Relaxed structures: P-3m1 Ni2In3(01-11) on I41md NbAs(101)

3 cells of Ni2In3(01-11) on 4 of NbAs(101), with [1-213] along [010]; the film is strained by +3.0% and −3.8% in the plane and +0.8% along its normal. The learned potential PET-MAD placed the film on the substrate, for up to three pairs of terminations. DFT then relaxed up to 6 Å on each side of the interface, with the rest of the substrate held and the rest of the film rigid, and the same atoms of each slab alone.

The interface (32 As, 36 In, 32 Nb and 24 Ni atoms), relaxed in r2SCAN+rVV10:
124
Lattice="6.9071 0 0 -3.4535 12.2167 0 0 0 38.4" pbc="T T F"
As 1.703 4.734 6.673
As 5.157 4.734 6.673
As -0.023 10.842 6.673
As 3.43 10.842 6.673
Nb 1.729 2.582 7.944
Nb 5.182 2.582 7.944
Nb 0.002 8.691 7.944
Nb 3.455 8.691 7.944
Nb -0.003 5.198 8.632
Nb 3.451 5.198 8.632
Nb -1.73 11.306 8.632
Nb 1.724 11.306 8.632
As 0.001 1.036 9.164
As 3.454 1.036 9.164
As -1.726 7.144 9.164
As 1.727 7.144 9.164
As 1.723 3.847 10.093
As 5.176 3.847 10.093
As -0.004 9.956 10.093
As 3.45 9.956 10.093
Nb 1.727 1.448 11.147
Nb 5.18 1.448 11.147
Nb 0 7.557 11.147
Nb 3.453 7.557 11.147
Nb 0 4.264 11.988
Nb 3.453 4.264 11.988
Nb -1.727 10.372 11.988
Nb 1.727 10.372 11.988
As 0 0.043 12.544
As 3.454 0.043 12.544
As -1.727 6.151 12.544
As 1.727 6.151 12.544
As 1.727 2.853 13.373
As 5.18 2.853 13.373
As 0 8.961 13.373
As 3.453 8.961 13.373
Nb 1.728 0.479 14.459
Nb 5.184 0.484 14.45
Nb -0.002 6.602 14.498
Nb 3.436 6.594 14.506
Nb -0.027 3.33 15.296
Nb 3.425 3.323 15.302
Nb -1.701 9.374 15.308
Nb 1.74 9.381 15.285
As 0.035 11.276 15.803
As 3.447 11.269 15.787
As 1.685 5.19 15.915
As 5.168 5.225 15.909
As 5.154 1.903 16.636
As 1.643 1.893 16.671
As 3.462 8.018 16.725
As 0.089 7.995 16.763
Nb -1.722 11.696 17.628
Nb 1.749 11.788 17.726
Nb 3.377 5.665 17.801
Nb -0.019 5.62 17.908
Nb 3.406 2.221 18.482
Nb -1.641 8.688 18.476
Nb -0.111 2.305 18.592
Nb 1.831 8.431 18.726
As 5.056 4.171 18.986
As 3.456 10.406 19.09
As 0.096 10.542 19.233
As 1.699 4.098 19.336
In 1.537 0.398 20.231
Ni 4.336 0.586 20.27
In 4.464 6.976 20.476
Ni -0.123 8.764 20.742
In 0.804 6.412 20.939
Ni -1.087 4.585 21.082
In 3.69 3.012 21.251
In 1.844 10.409 21.468
In -0.455 2.046 21.56
Ni 1.358 4.052 21.857
Ni 2.478 7.914 22.151
In -2.148 9.504 22.282
Ni -3.179 11.925 22.375
In 3.618 5.464 22.661
In 2.516 0.953 22.786
In 0.362 8.508 23.506
In -0.623 4.454 23.634
In 5.14 0.34 23.766
Ni 1.433 6.027 23.94
Ni 2.643 10.005 23.96
Ni 0.346 1.876 24.093
In 2.232 3.539 24.57
In 3.371 7.632 24.626
In -2.37 11.572 24.746
Ni 3.033 1.056 25.303
Ni 4.164 5.143 25.275
Ni -1.567 9.154 25.29
In 5.203 2.63 25.646
In -0.553 6.672 25.61
In 0.593 10.635 25.636
In 0.918 1.686 26.754
In 2.069 5.758 26.754
In 3.22 9.83 26.754
Ni 3.098 3.204 27.101
Ni 4.249 7.276 27.101
Ni -1.507 11.348 27.101
In 3.862 0.75 27.744
In 5.013 4.822 27.744
In -0.743 8.895 27.744
Ni 5.808 2.36 28.34
Ni 0.052 6.432 28.34
Ni 1.203 10.504 28.34
In 1.047 3.894 28.716
In 2.198 7.966 28.716
In 3.349 12.038 28.716
In 3.739 2.991 29.823
In 4.89 7.063 29.823
In -0.866 11.136 29.823
Ni 4.749 0.442 30.207
Ni -1.007 4.514 30.207
Ni 0.144 8.587 30.207
In -0.424 2.107 31.099
In 0.727 6.18 31.099
In 1.878 10.252 31.099
Ni 1.61 3.681 31.218
Ni 2.761 7.753 31.218
Ni -2.994 11.826 31.218
In 2.466 1.194 31.729
In 3.618 5.266 31.729
In -2.138 9.339 31.729

The strained slab of P-3m1 Ni2In3(01-11) alone (36 In and 24 Ni atoms), relaxed in r2SCAN+rVV10:
60
Lattice="6.9071 0 0 -3.4535 12.2167 0 0 0 25.6" pbc="T T F"
In 3.6 3.16 7.308
In 4.751 7.233 7.308
In -1.004 11.304 7.307
Ni 4.498 0.654 7.775
Ni -1.258 4.727 7.775
Ni -0.106 8.798 7.775
In -0.389 2.239 7.895
In 0.763 6.311 7.895
In 1.914 10.383 7.895
Ni 1.345 3.904 8.775
Ni 2.496 7.976 8.775
Ni -3.26 12.048 8.775
In 2.353 1.355 9.182
In 3.506 5.427 9.183
In -2.251 9.5 9.183
In 5.037 0.45 10.278
In -0.718 4.522 10.278
In 0.433 8.594 10.278
Ni 0.283 1.981 10.648
Ni 1.435 6.053 10.649
Ni 2.586 10.126 10.649
In 2.204 3.603 11.244
In 3.355 7.676 11.244
In -2.401 11.748 11.244
Ni 2.967 1.153 11.9
Ni 4.119 5.225 11.9
Ni -1.637 9.298 11.9
In 5.145 2.671 12.247
In -0.61 6.743 12.248
In 0.541 10.815 12.248
In 0.869 1.787 13.361
In 2.02 5.859 13.361
In 3.171 9.931 13.361
Ni 3.049 3.305 13.708
Ni 4.2 7.377 13.708
Ni -1.556 11.449 13.708
In 3.812 0.851 14.35
In 4.964 4.923 14.35
In -0.792 8.996 14.35
Ni 5.759 2.461 14.946
Ni 0.003 6.533 14.946
Ni 1.154 10.605 14.946
In 0.998 3.995 15.323
In 2.149 8.067 15.323
In 3.3 12.139 15.323
In 3.689 3.092 16.43
In 4.84 7.165 16.43
In -0.916 11.237 16.43
Ni 4.7 0.543 16.814
Ni -1.056 4.615 16.814
Ni 0.095 8.688 16.814
In -0.473 2.208 17.706
In 0.678 6.281 17.706
In 1.829 10.353 17.706
Ni 1.561 3.782 17.825
Ni 2.712 7.854 17.825
Ni -3.044 11.927 17.825
In 2.417 1.295 18.336
In 3.568 5.368 18.336
In -2.188 9.44 18.336

The interface (32 As, 36 In, 32 Nb and 24 Ni atoms), relaxed in r2SCAN+rVV10:
124
Lattice="6.9071 0 0 -3.4535 12.2167 0 0 0 38.4" pbc="T T F"
Nb 1.725 3.856 6.891
Nb 5.178 3.856 6.891
Nb -0.002 9.964 6.891
Nb 3.452 9.964 6.891
Nb 0.002 6.088 7.59
Nb 3.455 6.088 7.59
Nb -1.725 12.196 7.59
Nb 1.729 12.196 7.59
As 0 2.047 7.896
As 3.454 2.047 7.896
As -1.726 8.155 7.896
As 1.727 8.155 7.896
As 1.727 4.908 9.101
As 5.181 4.908 9.101
As 0 11.016 9.101
As 3.454 11.016 9.101
Nb 1.726 2.458 9.967
Nb 5.18 2.458 9.967
Nb -0.001 8.566 9.967
Nb 3.453 8.566 9.967
Nb 0.002 5.301 10.944
Nb 3.456 5.301 10.944
Nb -1.725 11.409 10.944
Nb 1.729 11.409 10.944
As 0 1.103 11.404
As 3.453 1.103 11.404
As -1.727 7.212 11.404
As 1.726 7.212 11.404
As 1.727 3.829 12.242
As 5.18 3.829 12.242
As 0 9.938 12.242
As 3.453 9.938 12.242
Nb 1.727 1.454 13.342
Nb 5.18 1.454 13.342
Nb 0 7.562 13.342
Nb 3.454 7.562 13.342
Nb -0.001 4.253 14.179
Nb 3.449 4.257 14.171
Nb -1.724 10.376 14.183
Nb 1.733 10.382 14.183
As 0.018 0.051 14.739
As 3.446 0.051 14.731
As -1.734 6.142 14.707
As 1.725 6.153 14.717
As 1.73 2.845 15.549
As 5.168 2.855 15.546
As 0.016 8.974 15.54
As 3.454 8.964 15.545
Nb 5.185 0.475 16.636
Nb -0.043 6.617 16.626
Nb 3.473 6.61 16.635
Nb 1.742 0.513 16.742
Nb -0.016 3.336 17.452
Nb 3.466 3.301 17.477
Nb -1.73 9.388 17.457
Nb 1.756 9.393 17.504
As 1.701 5.184 17.932
As 0.024 11.305 18.033
As 3.469 11.264 18.058
As 5.171 5.22 18.162
As 5.27 1.806 18.789
As -0.005 8.001 18.78
As 1.612 1.944 18.955
As 3.538 7.894 18.956
Ni 3.413 9.982 20.05
In 1.661 6.455 20.245
Ni 4.366 5.714 20.401
In 3.465 3.192 20.507
In 1.088 11.203 20.482
Ni 5.507 1.571 21.019
In -0.568 4.107 21.14
In -1.6 8.234 21.08
In -2.774 12.202 21.056
Ni 1.232 2.379 21.922
Ni 0.047 6.461 22.135
Ni -1.033 10.556 22.053
In 1.192 8.917 22.304
In 3.445 0.862 22.422
In 2.295 4.889 22.491
In 3.75 9.884 23.332
In 4.863 5.85 23.375
In 6.096 1.738 23.487
Ni 1.323 0.18 23.784
Ni 0.135 4.285 23.847
Ni -1.005 8.352 23.774
In -0.201 10.788 24.449
In 2.039 2.63 24.463
In 0.901 6.745 24.502
Ni 1.736 9.197 25.044
Ni 4.003 1.046 25.111
Ni 2.863 5.119 25.061
In 5.029 3.608 25.421
In 3.895 7.689 25.42
In 2.748 11.726 25.413
In 1.916 0.41 26.55
In 0.765 4.482 26.55
In -0.387 8.555 26.55
Ni 2.945 2.964 26.897
Ni 1.793 7.037 26.897
Ni 0.642 11.109 26.897
In 4.86 1.346 27.54
In 3.709 5.418 27.54
In 2.557 9.49 27.54
Ni 5.655 3.808 28.136
Ni 4.504 7.881 28.136
Ni 3.352 11.953 28.136
In 0.894 2.274 28.513
In -0.257 6.346 28.513
In -1.409 10.419 28.513
In 3.585 3.177 29.62
In 2.434 7.249 29.62
In 1.283 11.321 29.62
Ni 5.747 1.654 30.004
Ni 4.596 5.726 30.004
Ni 3.445 9.798 30.004
In -0.577 4.061 30.896
In -1.728 8.133 30.896
In -2.88 12.205 30.896
Ni 1.457 2.487 31.014
Ni 0.306 6.559 31.014
Ni -0.845 10.632 31.014
In 3.464 0.902 31.525
In 2.313 4.974 31.525
In 1.162 9.046 31.525
